Relaxed structures from a DFT study of interstitial Mo in Al2O3 (R-3c)

They can include metastable forms and reference structures, such as a clean host or a free molecule. Learned potentials proposed many of the starting structures, and made any amorphous part.

A periodic cell (Al76MoO114, charge +2, net moment 2 μB), relaxed in HSE06:
191
Lattice="4.7529 10.9763 -4.3267 7.1293 -9.6043 -4.3267 -11.8822 -1.372 -4.3267" pbc="T T T"
O -0.73 -1.488 -11.899
O 1.646 0.079 -11.896
O -0.949 1.348 -11.897
Al -0.013 -0.011 -11.051
Al 0.012 -2.733 -10.583
Al 2.378 1.32 -10.555
Al -2.386 1.375 -10.578
O -1.562 -5.306 -9.753
O -3.816 -4.112 -9.744
O 0.947 -4.092 -9.737
O 3.113 -2.853 -9.729
O -1.647 -2.823 -9.738
O -4.025 -1.256 -9.738
O 0.729 -1.256 -9.735
O 5.481 -1.262 -9.734
O -1.452 0.013 -9.737
O 3.302 -0.014 -9.728
O -4.026 1.26 -9.741
O 0.729 1.264 -9.733
O 5.478 1.258 -9.742
O 3.091 2.822 -9.677
O -1.65 2.859 -9.742
O -3.834 4.116 -9.734
O 0.897 4.143 -9.677
O -1.664 5.379 -9.728
Al 0.117 -5.452 -8.894
Al -4.844 -5.405 -8.894
Al 2.376 -1.377 -8.887
Al 7.127 -1.365 -8.899
Al -2.38 -1.328 -8.898
Al -4.746 2.742 -8.899
Al -0.025 2.731 -8.878
Al 4.776 2.73 -8.878
Al -2.381 6.862 -8.887
Mo -2.377 -6.861 -8.654
Al -4.871 -8.269 -8.413
Al 2.413 -4.092 -8.409
Al -2.349 -3.997 -8.413
Al -4.749 -0.002 -8.421
Al 0.004 -0.005 -8.41
Al 4.754 -0.007 -8.408
Al 9.505 0.005 -8.421
Al -2.384 4.118 -8.408
Al -4.751 8.188 -8.409
Al 2.376 4.116 -8.232
O -0.938 -9.609 -7.563
O -3.192 -8.414 -7.554
O -0.624 -6.789 -7.554
O -5.477 -6.733 -7.563
O 1.484 -5.474 -7.569
O -3.315 -5.378 -7.554
O -5.508 -4.21 -7.569
O -0.716 -4.239 -7.563
O 4.037 -4.225 -7.57
O -3.112 -2.597 -7.57
O 1.652 -2.631 -7.569
O 6.403 -2.631 -7.566
O -5.677 -1.368 -7.573
O -0.92 -1.373 -7.575
O 3.831 -1.372 -7.567
O 8.579 -1.358 -7.579
O -3.103 -0.102 -7.578
O 1.65 -0.115 -7.574
O 6.4 -0.111 -7.573
O -5.467 1.481 -7.579
O -0.729 1.48 -7.573
O 4.033 1.481 -7.571
O 8.768 1.48 -7.578
O -3.297 2.744 -7.573
O 6.211 2.746 -7.573
O -5.481 4.002 -7.566
O -0.735 3.998 -7.571
O 8.777 4.006 -7.575
O -7.859 5.596 -7.574
O -3.104 5.6 -7.567
O -5.678 6.847 -7.57
O -0.926 6.86 -7.574
O -3.105 8.116 -7.569
O 1.448 2.732 -7.544
O 4.039 4.005 -7.544
O 1.641 5.612 -7.544
Al 9.504 -2.692 -6.753
Al -7.084 1.348 -6.752
Al -7.145 -6.859 -6.723
Al 2.392 -6.866 -6.724
Al -4.756 -2.728 -6.724
Al 0.008 -2.732 -6.723
Al 4.751 -2.735 -6.729
Al 2.385 1.347 -6.734
Al -2.38 1.371 -6.734
Al 7.131 1.37 -6.734
Al -4.744 5.485 -6.729
Al -0.026 5.493 -6.734
Al 4.769 5.508 -6.734
Al -2.37 9.59 -6.723
Al -2.377 -6.86 -6.362
Al 2.378 -9.614 -6.251
Al 4.736 -5.483 -6.256
Al -7.127 -1.389 -6.256
Al -2.369 -1.366 -6.251
Al 7.122 -1.358 -6.257
Al -4.738 2.743 -6.257
Al -4.799 -5.464 -6.228
Al 0.043 -5.461 -6.228
Al 2.375 -1.375 -6.247
Al -0.018 2.724 -6.247
Al 4.778 2.74 -6.247
Al -2.38 6.862 -6.246
Al 2.367 6.885 -6.247
Al 7.132 6.861 -6.247
O 3.091 -8.124 -5.411
O 0.916 -6.861 -5.406
O 5.644 -6.875 -5.412
O -1.614 -5.593 -5.35
O 3.098 -5.6 -5.408
O 7.752 -5.559 -5.427
O -8.781 -4.014 -5.403
O -4.023 -4.008 -5.406
O 0.737 -3.993 -5.402
O 5.445 -3.994 -5.41
O -6.206 -2.748 -5.408
O -1.453 -2.745 -5.415
O 3.289 -2.738 -5.403
O -8.771 -1.519 -5.41
O -4.016 -1.493 -5.411
O 0.728 -1.482 -5.408
O 5.481 -1.483 -5.406
O -6.375 0.093 -5.411
O -1.649 0.112 -5.414
O 3.107 0.11 -5.408
O -8.568 1.261 -5.426
O -3.829 1.37 -5.412
O 0.922 1.363 -5.409
O 5.677 1.372 -5.407
O -6.406 2.616 -5.417
O -1.652 2.629 -5.407
O 3.111 2.62 -5.436
O -4.026 4.226 -5.406
O 0.713 4.228 -5.436
O 5.487 4.234 -5.409
O -1.459 5.486 -5.408
O 3.304 5.5 -5.437
O 0.718 6.752 -5.409
O 5.48 6.752 -5.408
O 3.102 8.348 -5.407
O 0.921 9.604 -5.414
Al 2.376 4.116 -4.749
Al 4.715 -8.257 -4.572
Al -2.376 -4.089 -4.551
Al 2.38 -4.114 -4.56
Al -9.534 -0.12 -4.567
Al -4.714 -0.02 -4.572
Al -0.006 -0.005 -4.572
Al 4.759 0.002 -4.571
Al -2.379 4.109 -4.571
Al 4.747 8.237 -4.571
Al 2.378 -6.854 -4.083
Al -4.76 -2.746 -4.083
Al 0.004 -2.739 -4.082
Al 4.713 -2.724 -4.082
Al -7.04 1.288 -4.087
Al 2.375 1.345 -4.103
Al -2.381 1.369 -4.094
Al -0.024 5.502 -4.103
Al 4.777 5.501 -4.103
O -3.291 -0.006 -3.251
O -0.738 1.249 -3.252
O 1.613 2.849 -3.303
O 3.854 4.089 -3.303
O 1.66 5.41 -3.304
O 1.65 -5.373 -3.247
O -0.923 -4.107 -3.245
O 3.828 -4.114 -3.242
O -3.108 -2.854 -3.246
O 1.648 -2.856 -3.24
O -5.482 -1.261 -3.248
O -0.729 -1.262 -3.246
O 4.015 -1.251 -3.243
O 1.452 0.001 -3.239
O -5.447 1.249 -3.243
O 4.022 1.264 -3.248
O -3.1 2.856 -3.246
O -0.917 4.116 -3.248
Al -2.377 -1.369 -2.407
Al 2.368 -1.378 -2.403
Al -0.044 2.717 -2.426
Al 2.376 4.116 -2.293
Al -0.009 -0.013 -1.931
O 0.919 -1.372 -1.079
O -1.653 -0.113 -1.085
O 0.715 1.495 -1.09

A periodic cell (Al76MoO114, charge +1, net moment 1 μB), relaxed in HSE06:
191
Lattice="4.7529 10.9763 -4.3267 7.1293 -9.6043 -4.3267 -11.8822 -1.372 -4.3267" pbc="T T T"
O -0.727 -1.487 -11.895
O 1.657 0.107 -11.894
O -0.927 1.362 -11.87
Al 0.008 -0.022 -11.056
Al -0.003 -2.747 -10.573
Al -2.391 1.355 -10.573
Al 2.399 1.368 -10.573
O 0.734 1.251 -9.759
O -1.661 2.857 -9.761
O 0.927 4.127 -9.763
O -1.645 -5.371 -9.73
O -3.831 -4.118 -9.74
O 0.911 -4.111 -9.729
O -1.65 -2.855 -9.733
O 3.1 -2.85 -9.737
O -4.024 -1.26 -9.738
O 0.728 -1.262 -9.734
O 5.477 -1.251 -9.739
O -1.454 -0.005 -9.732
O 3.299 0.001 -9.734
O -4.027 1.258 -9.734
O 5.479 1.262 -9.739
O 3.111 2.862 -9.737
O -3.835 4.115 -9.736
O -1.658 5.381 -9.739
Al -0.001 2.744 -9.049
Al -4.753 -5.47 -8.886
Al 0 -5.488 -8.89
Al -2.38 -1.376 -8.894
Al 2.38 -1.37 -8.894
Al 7.124 -1.33 -8.897
Al -4.755 2.739 -8.894
Al 4.758 2.743 -8.896
Al -2.377 6.868 -8.898
Al -2.373 -4.112 -8.412
Al 2.342 -4.1 -8.41
Al -4.753 -0.001 -8.416
Al 0 -0.018 -8.42
Al 4.753 0 -8.418
Al 9.51 -0.005 -8.41
Al -2.399 4.129 -8.427
Al 2.398 4.131 -8.427
Al -4.753 8.225 -8.408
Al -4.752 -8.232 -8.256
O -0.919 -9.603 -7.57
O -0.726 -6.746 -7.572
O -3.3 -5.483 -7.574
O 1.449 -5.487 -7.569
O -5.481 -4.227 -7.573
O -0.729 -4.228 -7.568
O 3.985 -4.202 -7.569
O -3.103 -2.633 -7.573
O 1.638 -2.625 -7.57
O 6.396 -2.594 -7.575
O -5.664 -1.377 -7.577
O -0.922 -1.37 -7.566
O 3.829 -1.369 -7.574
O 8.586 -1.367 -7.569
O -3.109 -0.117 -7.576
O 1.651 -0.113 -7.58
O 6.402 -0.098 -7.576
O -5.478 1.484 -7.574
O -0.75 1.491 -7.621
O 4.034 1.481 -7.578
O 8.777 1.481 -7.568
O -3.301 2.744 -7.582
O 1.478 2.725 -7.627
O 6.209 2.744 -7.573
O -5.47 4.009 -7.571
O -0.718 4.046 -7.633
O 4.027 4.003 -7.57
O 8.771 3.998 -7.569
O -7.854 5.603 -7.568
O -3.105 5.604 -7.57
O 1.649 5.609 -7.588
O -5.675 6.86 -7.565
O -0.926 6.878 -7.583
O -3.106 8.123 -7.573
O -3.092 -8.345 -7.545
O -5.487 -6.739 -7.547
Al -7.152 -6.856 -6.733
Al 2.365 -6.858 -6.724
Al -2.362 -6.843 -6.733
Al -4.751 -2.741 -6.734
Al -0.006 -2.749 -6.727
Al 4.751 -2.731 -6.73
Al 9.51 -2.738 -6.727
Al 2.409 1.347 -6.737
Al -7.119 1.369 -6.729
Al -2.411 1.358 -6.736
Al 7.126 1.372 -6.73
Al -4.755 5.494 -6.728
Al 0.003 5.546 -6.745
Al 4.76 5.484 -6.726
Al -2.374 9.604 -6.732
Al 0.009 2.779 -6.583
Al 2.369 -9.6 -6.253
Al -4.761 -5.466 -6.25
Al -7.128 -1.378 -6.252
Al -2.381 -1.378 -6.252
Al 7.135 -1.367 -6.253
Al -4.764 2.747 -6.25
Al 4.764 2.742 -6.255
Al -2.386 6.875 -6.257
Al 2.388 6.868 -6.252
Al 0.003 -5.488 -6.249
Al 4.719 -5.463 -6.243
Al 2.378 -1.385 -6.25
Al -9.471 2.759 -6.244
Al 7.127 6.861 -6.248
O 0.824 4.36 -5.461
O 3.102 -8.119 -5.41
O 0.92 -6.86 -5.407
O 5.651 -6.841 -5.352
O -1.648 -5.597 -5.411
O 3.095 -5.597 -5.401
O 7.879 -5.607 -5.358
O -8.776 -4.007 -5.407
O -4.027 -4.001 -5.411
O 0.727 -4.018 -5.403
O 5.478 -4.003 -5.4
O -6.208 -2.743 -5.414
O -1.458 -2.749 -5.411
O 3.3 -2.747 -5.406
O -8.778 -1.488 -5.409
O -4.028 -1.487 -5.411
O 0.733 -1.523 -5.404
O 5.491 -1.491 -5.41
O -6.412 0.107 -5.409
O -1.656 0.116 -5.415
O 3.144 0.086 -5.41
O 0.973 1.221 -5.431
O -8.582 1.372 -5.397
O -3.872 1.351 -5.41
O 5.68 1.371 -5.411
O -6.404 2.633 -5.406
O 3.107 2.616 -5.424
O -1.801 2.654 -5.444
O -4.056 4.242 -5.408
O 5.485 4.226 -5.41
O -1.449 5.505 -5.428
O 3.325 5.507 -5.408
O 0.727 6.805 -5.416
O 5.49 6.751 -5.402
O 3.105 8.344 -5.403
O 0.921 9.619 -5.409
Al 4.731 -8.247 -4.552
Al -2.381 -4.111 -4.57
Al 2.376 -4.116 -4.562
Al -0.017 -0.096 -4.553
Al -9.484 -0.013 -4.553
Al -4.78 -0.017 -4.57
Al 4.787 -0.016 -4.569
Al 2.455 4.133 -4.574
Al -2.439 4.186 -4.569
Al 4.752 8.225 -4.559
Mo 0 2.744 -4.326
Al 2.371 -6.859 -4.083
Al 0.005 -2.786 -4.083
Al -4.752 -2.737 -4.094
Al 4.749 -2.746 -4.086
Al 2.438 1.302 -4.083
Al -7.127 1.377 -4.086
Al -2.455 1.355 -4.079
Al 4.78 5.506 -4.083
Al 0.017 5.584 -4.1
O -5.49 -1.263 -3.25
O 1.65 -5.378 -3.24
O -0.922 -4.131 -3.244
O 3.83 -4.117 -3.246
O -3.105 -2.856 -3.249
O 1.652 -2.865 -3.241
O -0.728 -1.317 -3.237
O 4.029 -1.266 -3.242
O -3.325 -0.018 -3.244
O 1.449 -0.017 -3.225
O -0.825 1.128 -3.192
O 4.056 1.246 -3.244
O -5.485 1.263 -3.242
O 1.801 2.834 -3.209
O -3.107 2.872 -3.229
O 3.871 4.138 -3.242
O -0.974 4.267 -3.222
O 1.655 5.373 -3.237
Al -2.388 -1.38 -2.401
Al 2.385 -1.387 -2.396
Al -0.009 2.71 -2.069
Al -0.004 -0.057 -1.908
O 0.926 -1.389 -1.07
O -1.65 -0.121 -1.065
O 0.717 1.442 -1.019

A periodic cell (Al76MoO114), relaxed in HSE06:
191
Lattice="4.7529 10.9763 -4.3267 7.1293 -9.6043 -4.3267 -11.8822 -1.372 -4.3267" pbc="T T T"
O -0.736 -1.485 -11.893
O 1.641 0.115 -11.889
O -0.922 1.361 -11.904
Al -0.005 -0.002 -11.054
Al -0.006 -2.741 -10.577
Al -2.383 1.339 -10.575
Al 2.374 1.367 -10.577
O -3.816 -4.122 -9.755
O -1.641 -5.376 -9.741
O 0.918 -4.115 -9.732
O -1.645 -2.858 -9.733
O 3.094 -2.855 -9.712
O -4.024 -1.266 -9.733
O 0.726 -1.261 -9.733
O 5.486 -1.253 -9.712
O -1.453 -0.017 -9.734
O 3.3 0.004 -9.734
O -4.032 1.251 -9.734
O 0.729 1.253 -9.733
O 5.483 1.261 -9.732
O -1.65 2.785 -9.728
O 3.114 2.844 -9.74
O -3.831 4.098 -9.716
O 0.949 4.094 -9.738
O -1.537 5.198 -9.68
Al -4.712 -5.504 -8.893
Al -0.002 -5.49 -8.894
Al -2.373 -1.378 -8.888
Al 2.362 -1.358 -8.894
Al 7.148 -1.367 -8.894
Al -4.761 2.737 -8.892
Al 0.003 2.735 -8.897
Al 4.752 2.746 -8.894
Al -2.377 6.86 -8.596
Al -4.751 -8.243 -8.415
Al -2.367 -4.118 -8.41
Al 2.357 -4.121 -8.412
Al -4.745 0.007 -8.415
Al -0.003 0.001 -8.413
Al 4.758 0.019 -8.412
Al 9.507 0.001 -8.413
Al -2.37 4.073 -8.413
Al 2.373 4.11 -8.418
Al -4.794 8.247 -8.413
O -0.916 -9.605 -7.574
O -3.1 -8.354 -7.573
O -5.464 -6.757 -7.59
O -0.713 -6.755 -7.572
O -3.237 -5.524 -7.579
O 1.454 -5.49 -7.573
O -5.271 -4.22 -7.627
O -0.721 -4.23 -7.574
O 4.019 -4.236 -7.595
O -3.071 -2.619 -7.569
O 1.646 -2.628 -7.573
O 6.411 -2.634 -7.595
O -5.676 -1.354 -7.59
O -0.907 -1.369 -7.566
O 3.827 -1.364 -7.595
O 8.587 -1.374 -7.574
O -3.095 -0.107 -7.577
O 1.649 -0.109 -7.574
O 6.406 -0.112 -7.573
O -5.474 1.492 -7.573
O -0.724 1.477 -7.566
O 4.024 1.485 -7.573
O 8.773 1.469 -7.566
O -3.298 2.736 -7.562
O 1.456 2.739 -7.574
O 6.203 2.738 -7.574
O -5.483 4.009 -7.574
O -0.724 3.987 -7.551
O 4.012 3.994 -7.572
O 8.773 3.968 -7.569
O -7.862 5.601 -7.574
O 1.645 5.595 -7.574
O -5.691 6.865 -7.551
O -3.095 5.575 -7.519
O -0.905 6.881 -7.519
O -3.131 8.124 -7.519
Al 4.752 -2.744 -6.861
Al -7.109 -6.911 -6.73
Al -2.352 -6.882 -6.731
Al 2.37 -6.864 -6.729
Al -4.72 -2.701 -6.73
Al 0.003 -2.749 -6.73
Al 9.511 -2.748 -6.729
Al -7.124 1.404 -6.731
Al -2.373 1.368 -6.727
Al 2.376 1.378 -6.729
Al 7.124 1.371 -6.73
Al -4.772 5.484 -6.723
Al 0.013 5.473 -6.723
Al 4.721 5.477 -6.731
Al -2.371 9.622 -6.723
Mo -7.13 -4.117 -6.49
Al 2.382 -9.601 -6.251
Al -0.001 -5.494 -6.253
Al 4.746 -5.507 -6.257
Al 2.363 -1.358 -6.257
Al 7.148 -1.368 -6.257
Al -9.501 2.746 -6.253
Al -4.748 2.744 -6.25
Al 0 2.737 -6.251
Al 4.748 2.747 -6.253
Al 2.373 6.864 -6.25
Al -4.699 -5.496 -6.25
Al -2.346 -1.361 -6.249
Al -7.151 -1.322 -6.25
Al 7.096 6.816 -6.25
Al -2.377 6.86 -6.118
O 5.506 -4.008 -5.461
O 3.281 -2.765 -5.461
O 5.47 -1.46 -5.461
O 3.1 -8.124 -5.406
O 0.917 -6.868 -5.414
O 5.668 -6.86 -5.406
O -1.64 -5.606 -5.403
O 3.091 -5.612 -5.429
O 7.864 -5.604 -5.418
O -8.989 -4.013 -5.353
O -4.011 -3.994 -5.39
O 0.72 -4.009 -5.418
O -1.445 -2.746 -5.407
O -6.111 -2.559 -5.353
O -8.795 -1.476 -5.39
O 0.731 -1.48 -5.406
O -3.965 -1.449 -5.401
O -6.398 0.147 -5.411
O -1.636 0.122 -5.408
O 3.1 0.128 -5.429
O -8.585 1.383 -5.403
O -3.827 1.377 -5.406
O 0.92 1.376 -5.406
O 5.673 1.38 -5.418
O -6.398 2.647 -5.414
O -1.648 2.631 -5.407
O 3.099 2.639 -5.414
O -4.031 4.228 -5.407
O 0.727 4.224 -5.406
O 5.471 4.222 -5.403
O -1.452 5.479 -5.385
O 3.282 5.484 -5.414
O 0.729 6.744 -5.407
O 5.447 6.734 -5.411
O 3.096 8.345 -5.406
O 0.921 9.605 -5.407
Al 4.746 -8.233 -4.562
Al -2.367 -4.12 -4.565
Al 2.342 -4.144 -4.567
Al -9.508 0.01 -4.565
Al -4.747 0.007 -4.57
Al 0.002 0.006 -4.562
Al 4.745 0.043 -4.567
Al -2.382 4.097 -4.568
Al 2.378 4.115 -4.567
Al 4.743 8.233 -4.57
Al 4.753 -2.744 -4.384
Al 2.37 -6.868 -4.083
Al -4.719 -2.717 -4.087
Al -0.011 -2.741 -4.088
Al -7.123 1.372 -4.092
Al -2.377 1.369 -4.086
Al 2.372 1.381 -4.083
Al 0.013 5.474 -4.086
Al 4.749 5.493 -4.092
O 1.587 -5.411 -3.252
O 3.733 -4.302 -3.3
O 1.633 -2.867 -3.264
O -0.738 -1.255 -3.25
O 3.913 -1.083 -3.3
O 4.025 1.33 -3.252
O -0.933 -4.115 -3.246
O -3.098 -2.852 -3.235
O -5.468 -1.249 -3.225
O -3.294 0.007 -3.239
O 1.426 0.021 -3.242
O -5.477 1.263 -3.247
O -0.739 1.271 -3.239
O -3.107 2.854 -3.248
O 1.646 2.862 -3.247
O -0.924 4.112 -3.246
O 3.829 4.132 -3.246
O 1.65 5.376 -3.246
Al -2.376 -1.367 -2.401
Al 2.321 -1.365 -2.404
Al 0.002 2.749 -2.403
Al -0.026 0.021 -1.922
O 0.86 -1.337 -1.075
O -1.665 -0.106 -1.081
O 0.723 1.494 -1.08

A periodic cell (Al76MoO114, charge +2, net moment 2 μB), relaxed in DD-r2SCAN (32.2% exact exchange):
191
Lattice="4.7188 10.8976 -4.2966 7.0782 -9.5354 -4.2966 -11.797 -1.3622 -4.2966" pbc="T T T"
O -0.725 -1.477 -11.816
O 1.634 0.078 -11.813
O -0.941 1.337 -11.813
Al -0.013 -0.012 -10.972
Al 0.012 -2.713 -10.51
Al 2.359 1.312 -10.481
Al -2.369 1.365 -10.504
O -1.549 -5.27 -9.694
O -3.789 -4.085 -9.673
O 0.94 -4.062 -9.669
O -1.635 -2.803 -9.669
O 3.091 -2.831 -9.662
O 5.442 -1.253 -9.666
O -3.996 -1.249 -9.67
O 0.724 -1.248 -9.667
O -1.443 0.012 -9.669
O 3.277 -0.013 -9.661
O -3.997 1.251 -9.672
O 0.723 1.254 -9.663
O 5.438 1.25 -9.674
O -1.637 2.837 -9.674
O -3.807 4.086 -9.666
O -1.65 5.341 -9.661
O 3.069 2.802 -9.608
O 0.892 4.113 -9.608
Al -4.812 -5.368 -8.832
Al 0.116 -5.41 -8.832
Al 2.359 -1.367 -8.824
Al 7.076 -1.356 -8.835
Al -2.363 -1.318 -8.835
Al -4.712 2.722 -8.835
Al -0.024 2.711 -8.814
Al 4.741 2.71 -8.814
Al -2.364 6.812 -8.824
Mo -2.36 -6.811 -8.593
Al -4.836 -8.213 -8.354
Al 2.396 -4.062 -8.351
Al -2.336 -3.966 -8.354
Al -4.715 -0.002 -8.362
Al 0.004 -0.005 -8.351
Al 4.72 -0.007 -8.35
Al 9.437 0.004 -8.362
Al -2.367 4.088 -8.35
Al -4.716 8.129 -8.351
Al 2.359 4.086 -8.179
O -0.931 -9.538 -7.513
O -3.171 -8.352 -7.492
O -5.436 -6.686 -7.513
O -0.62 -6.743 -7.491
O 1.474 -5.435 -7.517
O -3.289 -5.339 -7.491
O -5.469 -4.18 -7.517
O -0.713 -4.21 -7.513
O 4.008 -4.194 -7.517
O -3.091 -2.578 -7.517
O 1.639 -2.613 -7.516
O 6.358 -2.613 -7.512
O -5.636 -1.358 -7.519
O -0.913 -1.363 -7.521
O 3.804 -1.362 -7.514
O 8.519 -1.35 -7.525
O -3.081 -0.101 -7.524
O 1.638 -0.114 -7.521
O 6.354 -0.11 -7.52
O -5.429 1.47 -7.525
O -0.724 1.469 -7.519
O 4.004 1.469 -7.518
O 8.705 1.468 -7.524
O -3.273 2.725 -7.52
O 1.438 2.712 -7.491
O 6.167 2.725 -7.519
O -5.442 3.973 -7.512
O -0.731 3.97 -7.518
O 4.009 3.976 -7.491
O 8.715 3.977 -7.521
O -7.802 5.556 -7.523
O -3.082 5.559 -7.514
O 1.629 5.571 -7.491
O -5.636 6.798 -7.517
O -0.918 6.811 -7.521
O -3.083 8.059 -7.516
Al -7.093 -6.81 -6.676
Al 2.375 -6.816 -6.676
Al -4.723 -2.708 -6.676
Al 0.008 -2.713 -6.676
Al 4.716 -2.715 -6.682
Al 9.437 -2.675 -6.705
Al -7.036 1.337 -6.705
Al 2.367 1.338 -6.686
Al -2.363 1.361 -6.685
Al 7.08 1.36 -6.685
Al -4.71 5.446 -6.682
Al -0.026 5.453 -6.686
Al 4.735 5.468 -6.686
Al -2.354 9.522 -6.676
Al -2.36 -6.811 -6.319
Al 2.361 -9.545 -6.207
Al -4.762 -5.424 -6.184
Al 0.043 -5.425 -6.184
Al 4.702 -5.444 -6.213
Al -7.075 -1.379 -6.213
Al -2.353 -1.356 -6.207
Al 2.358 -1.365 -6.204
Al 7.072 -1.35 -6.214
Al -4.705 2.723 -6.214
Al -0.017 2.705 -6.204
Al 4.743 2.719 -6.204
Al -2.362 6.813 -6.204
Al 2.35 6.835 -6.204
Al 7.081 6.811 -6.204
O 3.07 -8.067 -5.372
O 0.911 -6.812 -5.366
O 5.604 -6.826 -5.373
O 3.077 -5.56 -5.37
O 7.697 -5.517 -5.398
O -8.717 -3.986 -5.365
O -3.995 -3.979 -5.366
O 0.731 -3.966 -5.365
O 5.406 -3.966 -5.373
O -6.162 -2.729 -5.37
O -1.444 -2.726 -5.377
O 3.265 -2.718 -5.365
O -8.707 -1.509 -5.373
O -3.987 -1.482 -5.372
O 0.722 -1.471 -5.37
O 5.442 -1.472 -5.368
O -6.329 0.093 -5.373
O -1.637 0.111 -5.375
O 3.084 0.107 -5.37
O -8.509 1.252 -5.398
O -3.803 1.36 -5.373
O 0.914 1.353 -5.371
O 5.636 1.361 -5.369
O -6.362 2.599 -5.376
O -1.639 2.611 -5.369
O 3.088 2.602 -5.398
O -3.997 4.195 -5.368
O 0.709 4.197 -5.398
O 5.448 4.202 -5.371
O -1.45 5.448 -5.37
O 3.28 5.46 -5.398
O 0.714 6.704 -5.371
O 5.442 6.704 -5.37
O 3.08 8.287 -5.369
O 0.914 9.535 -5.375
O -1.603 -5.554 -5.312
Al 2.359 4.086 -4.711
Al 4.681 -8.198 -4.538
Al -2.359 -4.06 -4.518
Al 2.362 -4.084 -4.528
Al -9.462 -0.121 -4.535
Al -4.68 -0.02 -4.538
Al -0.006 -0.006 -4.539
Al 4.724 0.001 -4.538
Al -2.362 4.08 -4.538
Al 4.714 8.177 -4.538
Al 2.361 -6.805 -4.054
Al -4.725 -2.726 -4.054
Al 0.004 -2.719 -4.054
Al 4.679 -2.705 -4.054
Al -6.986 1.281 -4.058
Al 2.358 1.335 -4.075
Al -2.363 1.359 -4.065
Al -0.023 5.463 -4.075
Al 4.742 5.461 -4.075
O 1.602 2.829 -3.281
O 3.826 4.059 -3.281
O 1.649 5.371 -3.281
O 1.638 -5.336 -3.224
O -0.916 -4.078 -3.222
O 3.802 -4.085 -3.22
O -3.085 -2.832 -3.222
O 1.636 -2.836 -3.218
O -5.443 -1.253 -3.225
O -0.723 -1.253 -3.223
O 3.986 -1.243 -3.221
O -3.266 -0.006 -3.227
O 1.443 0.001 -3.215
O -5.407 1.241 -3.22
O -0.732 1.242 -3.228
O 3.994 1.254 -3.226
O -3.078 2.835 -3.222
O -0.912 4.087 -3.226
Al -2.359 -1.359 -2.389
Al 2.352 -1.369 -2.385
Al -0.044 2.7 -2.408
Al 2.359 4.086 -2.274
Al -0.009 -0.012 -1.917
O 0.912 -1.362 -1.071
O -1.64 -0.112 -1.076
O 0.712 1.485 -1.08
